Relaxed structures from a DFT study of a free-standing (001) film of 6 cation layers cut from anatase (I41/amd) TiO2; in-plane lattice relaxed, with areas as cut, bare

They can include metastable forms, forms that only their symmetry keeps from distorting, and reference structures, such as a clean host or a free molecule. Many lattices were held, and may come from another functional. Learned potentials proposed many of the starting structures, and made any amorphous part.

A film (12 O and 6 Ti atoms), relaxed in r2SCAN+rVV10 with the lattice free:
18
Lattice="3.8144 0 0 0.0002 3.4683 0 0 0 27.8" pbc="T T F"
O 3.63 1.736 6.992
Ti 3.631 0.002 7.677
O 1.724 0.001 8.107
O 3.62 0.002 9.579
Ti 1.753 0.002 10.036
O 1.535 1.736 10.671
O 2.467 0.001 12.067
Ti 2.246 1.735 12.7
O 0.38 1.736 13.175
O 2.287 1.736 14.625
Ti 0.339 1.736 15.1
O 0.56 0.001 15.733
O 3.442 1.736 17.129
Ti 3.661 0.002 17.764
O 1.713 0.002 18.221
O 3.632 0.001 19.692
Ti 1.725 0.002 20.122
O 1.723 1.736 20.808
